Relaxed surfaces of SrY2Zr6N9 (P-31m)

Miller indices refer to the conventional cell with roughly a = 5.7 Å, c = 8.2 Å. A slab's termination, or an adsorbate's site, needn't be the most stable one. Unless it was free, the lattice is the bulk crystal's, which may come from another functional.

A (2-1-12) slab with N9Sr3Zr6 beyond the crystal's formula (45 N, 7 Sr, 8 Y and 30 Zr atoms), relaxed in r2SCAN:
90
Lattice="9.932 0 0 0 10.037 0 0 0 29.5189" pbc="T T F"
Sr 1.644 8.409 9.653
Sr 4.959 8.429 9.683
N 9.878 6.451 9.886
N 3.3 6.415 10.025
N 6.678 0.222 10.131
N 9.873 0.216 10.147
N 3.307 0.327 10.147
N 0.005 3.362 10.104
N 3.306 3.371 10.117
N 6.613 3.384 10.088
N 6.669 6.527 10.067
Y 8.262 8.474 10.079
Zr 1.648 4.97 10.178
Zr 4.964 4.987 10.171
Zr 8.274 5.012 10.181
Zr 1.65 1.767 10.278
Zr 4.969 1.781 10.277
Zr 8.272 1.772 10.271
N 4.96 5.003 12.232
N 1.706 4.936 12.297
N 8.226 4.955 12.315
Zr 0.024 0.117 12.437
Zr 3.321 0.089 12.423
Zr 6.588 0.121 12.434
N 1.661 1.74 12.42
N 4.952 1.74 12.411
N 8.28 1.738 12.412
Zr 3.316 3.345 12.439
Zr 6.63 3.341 12.442
Zr 9.912 3.351 12.431
Sr 0.024 6.821 12.391
Y 6.599 6.826 12.415
Y 3.3 6.852 12.377
N 8.214 8.612 12.394
N 1.72 8.645 12.484
N 4.954 8.563 12.455
N 3.311 0.114 14.745
Zr 1.646 1.731 14.699
Zr 4.98 1.739 14.689
Zr 8.278 1.732 14.694
N 0.005 3.349 14.655
N 3.247 3.285 14.736
N 0 0.104 14.759
N 6.621 0.095 14.774
N 6.683 3.289 14.755
Y 1.656 5.129 14.764
Sr 4.966 5.123 14.759
Y 8.276 5.117 14.754
N 3.249 6.957 14.763
N 6.685 6.961 14.783
Zr 1.654 8.514 14.825
Zr 4.952 8.507 14.83
Zr 8.286 8.515 14.82
N 9.927 6.897 14.864
N 8.212 1.601 17.035
Zr 3.344 0.088 17.085
Zr 6.611 0.12 17.096
Zr 9.908 0.092 17.082
N 1.718 1.633 17.125
N 4.978 1.682 17.064
Y 3.333 3.42 17.104
Y 6.632 3.394 17.142
Sr 9.908 3.425 17.128
Zr 0.02 6.895 17.088
Zr 3.302 6.905 17.077
Zr 6.616 6.901 17.08
N 1.653 8.508 17.107
N 4.98 8.506 17.108
N 8.271 8.506 17.099
N 1.706 5.291 17.204
N 8.226 5.31 17.221
N 4.972 5.243 17.286
Zr 1.66 8.473 19.248
Zr 4.963 8.464 19.242
Zr 8.282 8.479 19.241
Zr 1.658 5.234 19.338
Zr 4.968 5.259 19.348
Zr 8.285 5.276 19.341
Y 1.67 1.772 19.439
N 3.319 6.862 19.431
N 6.626 6.874 19.402
N 9.927 6.884 19.415
N 6.625 9.919 19.372
N 0.059 10.03 19.372
N 3.254 10.024 19.388
N 3.263 3.719 19.452
N 6.632 3.831 19.493
N 0.054 3.795 19.632
Sr 4.973 1.817 19.836
Sr 8.288 1.837 19.866

A (2-1-12) slab with N18Sr4Zr12 beyond the crystal's formula (45 N, 7 Sr, 6 Y and 30 Zr atoms), relaxed in r2SCAN:
88
Lattice="9.932 0 0 0 10.037 0 0 0 29.5189" pbc="T T F"
Sr 1.393 8.366 9.63
Sr 5.149 8.396 9.66
N 0.019 6.166 9.796
N 3.272 6.391 10.022
N 3.277 3.315 10.134
N 6.579 3.318 10.134
Zr 8.233 4.991 10.118
N 6.55 6.293 10.071
N 0.007 0.345 10.248
N 3.274 0.28 10.167
N 6.544 0.365 10.248
Zr 8.245 1.643 10.245
N 9.9 3.265 10.198
Zr 1.637 4.946 10.157
Zr 4.927 4.973 10.167
Zr 1.632 1.721 10.285
Zr 4.921 1.753 10.286
N 4.926 4.98 12.245
N 1.644 4.933 12.302
N 8.206 4.921 12.277
Y 3.264 6.835 12.347
Y 6.612 6.834 12.341
Sr 9.851 6.857 12.253
Zr 3.298 0.063 12.419
Zr 6.572 0.057 12.409
Zr 9.886 0.07 12.435
N 1.621 1.728 12.412
N 4.93 1.722 12.41
N 8.236 1.731 12.375
Zr 9.895 3.381 12.436
N 4.946 8.535 12.428
Zr 3.278 3.348 12.489
Zr 6.576 3.347 12.452
N 1.664 8.617 12.474
N 8.175 8.657 12.62
Zr 1.604 1.73 14.74
Zr 4.928 1.748 14.712
Zr 8.248 1.733 14.725
N 6.647 3.288 14.739
N 9.887 3.334 14.671
N 3.264 0.104 14.759
N 6.573 0.104 14.759
N 9.901 0.104 14.759
N 3.21 3.284 14.752
Y 1.61 5.123 14.759
Sr 4.931 5.123 14.759
Y 8.236 5.123 14.759
N 9.887 6.912 14.848
N 3.21 6.962 14.767
N 6.647 6.958 14.78
Zr 1.604 8.515 14.779
Zr 4.928 8.498 14.807
Zr 8.248 8.513 14.794
N 8.175 1.589 16.899
N 1.664 1.629 17.045
Zr 3.278 6.898 17.03
Zr 3.298 0.146 17.1
Zr 9.886 0.138 17.084
Zr 6.572 0.152 17.11
N 4.946 1.711 17.091
Zr 6.576 6.899 17.067
Zr 9.895 6.865 17.083
N 1.621 8.518 17.107
N 4.93 8.524 17.108
N 8.236 8.515 17.144
Y 3.264 3.411 17.172
Y 6.612 3.412 17.178
N 1.644 5.313 17.217
N 8.206 5.325 17.242
Sr 9.851 3.388 17.266
N 4.926 5.266 17.274
Zr 1.632 8.525 19.234
Zr 4.921 8.493 19.233
N 9.9 6.981 19.321
Zr 8.245 8.603 19.274
N 0.007 9.901 19.271
N 6.544 9.881 19.271
N 6.55 3.953 19.447
Zr 1.637 5.3 19.361
Zr 4.927 5.272 19.352
Zr 8.233 5.255 19.401
N 3.277 6.931 19.385
N 6.579 6.928 19.385
N 3.274 9.966 19.352
N 3.272 3.855 19.497
N 0.019 4.08 19.723
Sr 5.149 1.85 19.859
Sr 1.393 1.88 19.889

A (2-1-12) slab (45 N, 5 Sr, 10 Y and 30 Zr atoms), relaxed in r2SCAN:
90
Lattice="9.932 0 0 0 10.037 0 0 0 25.1365" pbc="T T F"
Sr 4.966 5.159 7.432
N 0 3.311 7.739
N 0 0.123 7.883
N 3.316 0.124 7.899
N 6.616 0.124 7.899
N 3.254 3.256 7.859
N 6.678 3.256 7.859
Y 1.642 5.184 7.865
Y 8.29 5.184 7.865
N 0 6.914 7.931
N 3.253 7.005 7.934
N 6.679 7.005 7.934
Zr 1.651 1.741 7.992
Zr 4.966 1.717 7.977
Zr 8.281 1.741 7.992
Zr 1.646 8.539 8.074
Zr 4.966 8.549 8.077
Zr 8.286 8.539 8.074
N 4.966 1.732 10.033
N 1.71 1.674 10.115
N 8.222 1.674 10.115
Zr 0 0.073 10.226
Zr 3.304 0.064 10.233
Zr 6.628 0.064 10.233
Y 3.329 3.566 10.216
Y 6.603 3.566 10.216
N 1.72 5.342 10.204
N 8.212 5.342 10.204
Zr 0 6.904 10.245
Zr 3.344 6.872 10.236
Zr 6.588 6.872 10.236
N 1.661 8.503 10.228
N 4.966 8.504 10.215
N 8.271 8.503 10.228
Sr 0 3.527 10.25
N 4.966 5.293 10.28
N 0 0.072 12.439
N 3.249 0.01 12.546
N 6.683 0.01 12.546
Zr 1.65 8.489 12.492
Zr 4.966 8.499 12.485
Zr 8.282 8.489 12.492
Y 1.661 1.847 12.568
Sr 4.966 1.847 12.568
Y 8.271 1.847 12.568
N 3.249 3.684 12.59
N 6.683 3.684 12.59
Zr 1.65 5.242 12.645
Zr 8.282 5.242 12.645
N 0 6.865 12.568
N 3.308 6.865 12.568
N 6.624 6.865 12.568
N 0 3.622 12.697
Zr 4.966 5.231 12.651
Y 3.329 0.128 14.92
Y 6.603 0.128 14.92
Sr 0 0.166 14.886
Zr 0 3.621 14.911
Zr 3.304 3.63 14.903
Zr 6.628 3.63 14.903
N 1.661 5.228 14.908
N 4.966 5.227 14.921
N 8.271 5.228 14.908
Zr 0 6.827 14.892
Zr 3.344 6.859 14.901
Zr 6.588 6.859 14.901
N 1.72 8.389 14.932
N 4.966 8.438 14.857
N 8.212 8.389 14.932
N 1.71 2.02 15.021
N 8.222 2.02 15.021
N 4.966 1.962 15.104
Zr 1.651 1.953 17.144
Zr 8.281 1.953 17.144
Zr 1.646 5.192 17.063
Zr 4.966 5.181 17.059
Zr 8.286 5.192 17.063
Zr 4.966 1.977 17.16
N 3.316 3.57 17.238
N 6.616 3.57 17.238
N 3.253 6.726 17.202
N 6.679 6.726 17.202
N 0 6.817 17.205
N 3.254 0.438 17.278
N 6.678 0.438 17.278
N 0 3.57 17.254
Y 1.642 8.547 17.271
Y 8.29 8.547 17.271
N 0 0.383 17.398
Sr 4.966 8.572 17.704

A (2-1-12) slab with N7Sr3Zr6 beyond the crystal's formula (43 N, 7 Sr, 8 Y and 30 Zr atoms), relaxed in r2SCAN:
88
Lattice="9.932 0 0 0 10.037 0 0 0 29.5189" pbc="T T F"
Sr 1.676 8.493 9.612
Sr 4.946 8.417 9.676
N 3.282 6.422 10.028
N 6.652 0.236 10.138
N 9.872 0.222 10.143
N 0.004 3.386 10.089
N 3.308 3.372 10.117
N 6.638 3.407 10.088
N 6.698 6.536 10.068
Y 8.187 8.632 10.06
N 3.309 0.314 10.153
Zr 1.8 4.853 10.186
Zr 8.167 4.906 10.192
Zr 4.986 4.977 10.189
Zr 1.616 1.769 10.296
Zr 4.968 1.788 10.285
Zr 8.293 1.815 10.294
N 4.969 4.999 12.246
N 1.72 4.929 12.311
N 8.223 4.951 12.324
Sr 0.016 6.818 12.329
Zr 0.022 0.127 12.448
Zr 3.31 0.09 12.423
N 1.665 1.738 12.448
N 4.957 1.735 12.432
N 8.271 1.745 12.445
Zr 9.929 3.362 12.437
Y 6.608 6.837 12.402
Y 3.299 6.853 12.37
N 8.209 8.628 12.388
Zr 6.58 0.127 12.454
Zr 3.321 3.328 12.46
Zr 6.625 3.343 12.458
N 1.712 8.636 12.478
N 4.956 8.569 12.46
N 3.31 0.107 14.747
Zr 1.644 1.733 14.71
Zr 4.977 1.745 14.694
Zr 8.287 1.745 14.71
N 0.001 3.343 14.701
N 0 0.104 14.759
N 6.622 0.102 14.772
N 3.25 3.28 14.753
N 6.682 3.285 14.768
Y 1.656 5.127 14.764
Sr 4.966 5.123 14.759
Y 8.276 5.119 14.755
N -0.001 6.903 14.818
N 3.25 6.961 14.751
N 6.682 6.966 14.765
Zr 1.645 8.5 14.809
Zr 4.955 8.501 14.825
Zr 8.288 8.513 14.809
N 8.22 1.61 17.04
Zr 3.352 0.082 17.065
Zr 6.622 0.119 17.096
Zr 9.91 0.082 17.071
N 1.723 1.617 17.131
N 4.976 1.677 17.058
Y 3.324 3.409 17.117
Y 6.633 3.392 17.149
Zr 0.003 6.884 17.081
Zr 3.307 6.903 17.061
Zr 6.611 6.918 17.059
N 1.661 8.501 17.074
N 4.975 8.511 17.087
N 8.267 8.508 17.07
Sr 9.916 3.428 17.19
N 1.709 5.295 17.195
N 8.212 5.317 17.208
N 4.963 5.247 17.273
Zr 1.639 8.431 19.225
Zr 4.964 8.458 19.233
Zr 8.316 8.477 19.222
Zr 1.765 5.339 19.327
Zr 4.946 5.269 19.33
Zr 8.132 5.393 19.333
N 3.294 6.839 19.431
N 6.624 6.874 19.402
N 9.928 6.86 19.43
N 6.623 9.932 19.366
N 0.06 10.024 19.375
N 3.28 10.01 19.38
Y 1.745 1.614 19.459
N 3.234 3.71 19.451
N 6.65 3.824 19.491
Sr 4.986 1.829 19.843
Sr 8.256 1.753 19.907
